Relaxed structures from a DFT study of the reaction Sn* + SiCl4(g) → [1 Si in Sn's place]* + SnCl4(g) at a top Sn atom (originally bonded to 5 O) on bare rutile SnO2(110)

They can include metastable forms and reference structures, such as a clean host or a free molecule. Learned potentials proposed many of the starting structures, and made any amorphous part.

A slab (O96SiSn47), relaxed in r2SCAN+rVV10 with the first 72 atoms held:
144
Lattice="11.7086 0 0 4.0184 10.9974 0 0 0 32.5" pbc="T T F"
O 7.163 0.916 6
O 9.784 2.749 6
O 12.405 4.582 6
O 3.318 6.415 6
O 5.939 8.248 6
O 8.56 10.081 6
Sn 5.852 0 7.164
Sn 8.473 1.833 7.164
Sn 11.095 3.666 7.164
Sn 13.716 5.498 7.164
Sn 4.628 7.331 7.164
Sn 7.25 9.164 7.164
O 9.682 0.104 7.285
O 4.644 1.728 7.286
O 12.303 1.937 7.285
O 7.265 3.561 7.286
O 3.216 3.77 7.285
O 9.886 5.394 7.286
O 5.837 5.603 7.285
O 12.507 7.226 7.286
O 8.458 7.436 7.285
O 3.42 9.059 7.286
O 11.079 9.269 7.285
O 6.041 10.892 7.286
Sn 11.706 0 7.57
Sn 2.619 1.833 7.57
Sn 5.24 3.666 7.57
Sn 7.861 5.498 7.57
Sn 10.482 7.331 7.57
Sn 13.104 9.164 7.57
O 7.163 0.916 8.616
O 9.784 2.749 8.616
O 12.405 4.582 8.616
O 3.318 6.415 8.616
O 5.939 8.248 8.616
O 8.56 10.08 8.616
O 11.706 0 9.556
O 2.619 1.833 9.556
O 5.24 3.666 9.556
O 7.861 5.499 9.556
O 10.482 7.332 9.556
O 13.103 9.165 9.556
Sn 7.163 0.916 10.634
Sn 9.784 2.749 10.634
Sn 12.405 4.582 10.634
Sn 3.317 6.415 10.634
Sn 5.939 8.248 10.634
Sn 8.56 10.081 10.634
O 9.226 0.756 10.745
O 5.099 1.077 10.744
O 11.847 2.589 10.745
O 7.72 2.91 10.744
O 2.76 4.421 10.745
O 10.341 4.743 10.744
O 5.381 6.254 10.745
O 12.962 6.576 10.744
O 8.002 8.087 10.745
O 3.875 8.409 10.744
O 10.623 9.92 10.745
O 6.496 10.242 10.744
Sn 1.308 0.916 10.898
Sn 3.929 2.749 10.898
Sn 6.551 4.582 10.898
Sn 9.172 6.415 10.898
Sn 11.793 8.248 10.898
Sn 14.414 10.081 10.898
O 11.706 0 12.166
O 2.619 1.833 12.166
O 5.24 3.666 12.166
O 7.861 5.498 12.166
O 10.482 7.331 12.166
O 13.104 9.164 12.166
O 7.164 0.918 12.717
O 9.791 2.755 12.724
O 12.405 4.582 12.748
O 3.31 6.41 12.724
O 5.936 8.247 12.717
O 8.56 10.081 12.721
Sn 5.853 0.001 13.992
Sn 8.476 1.835 13.987
Sn 11.097 3.668 14.011
Sn 13.712 5.497 14.011
Sn 4.625 7.33 13.987
Sn 7.248 9.164 13.992
O 9.645 0.162 14.139
O 4.689 1.675 14.121
O 12.271 2 14.148
O 7.306 3.507 14.14
O 3.168 3.822 14.148
O 9.933 5.343 14.149
O 5.795 5.658 14.139
O 12.539 7.165 14.149
O 8.413 7.49 14.121
O 3.457 9.003 14.14
O 11.044 9.33 14.121
O 6.076 10.832 14.121
Sn 11.707 0.001 14.244
Sn 2.626 1.823 14.239
Sn 5.239 3.666 14.244
Sn 7.862 5.499 14.244
Sn 10.475 7.342 14.239
Sn 13.103 9.164 14.244
O 7.171 0.922 15.326
O 9.793 2.756 15.334
O 3.308 6.409 15.334
O 5.93 8.242 15.326
O 8.56 10.081 15.335
O 12.405 4.582 15.426
O 2.671 1.759 16.243
O 10.43 7.406 16.243
O 11.71 0.013 16.258
O 5.226 3.667 16.258
O 7.875 5.498 16.258
O 13.1 9.151 16.258
Si 12.405 4.583 17.108
Sn 7.194 0.939 17.312
Sn 9.89 2.823 17.311
Sn 3.212 6.341 17.311
Sn 5.906 8.226 17.312
Sn 8.56 10.081 17.328
O 11.979 2.86 17.458
O 2.46 4.391 17.458
O 10.641 4.774 17.458
O 12.83 6.305 17.458
O 9.238 0.854 17.583
O 5.158 1.04 17.595
O 7.816 2.887 17.584
O 5.285 6.277 17.584
O 7.942 8.125 17.595
O 3.863 8.31 17.584
O 10.609 9.989 17.595
O 6.51 10.173 17.595
Sn 1.315 0.957 17.687
Sn 3.889 2.756 17.687
Sn 6.551 4.582 17.703
Sn 9.212 6.408 17.687
Sn 11.785 8.208 17.687
Sn 14.414 10.081 17.703
O 11.666 0.099 18.847
O 5.161 3.737 18.847
O 7.94 5.428 18.847
O 13.143 9.066 18.847
O 2.656 1.779 18.878
O 10.445 7.386 18.878
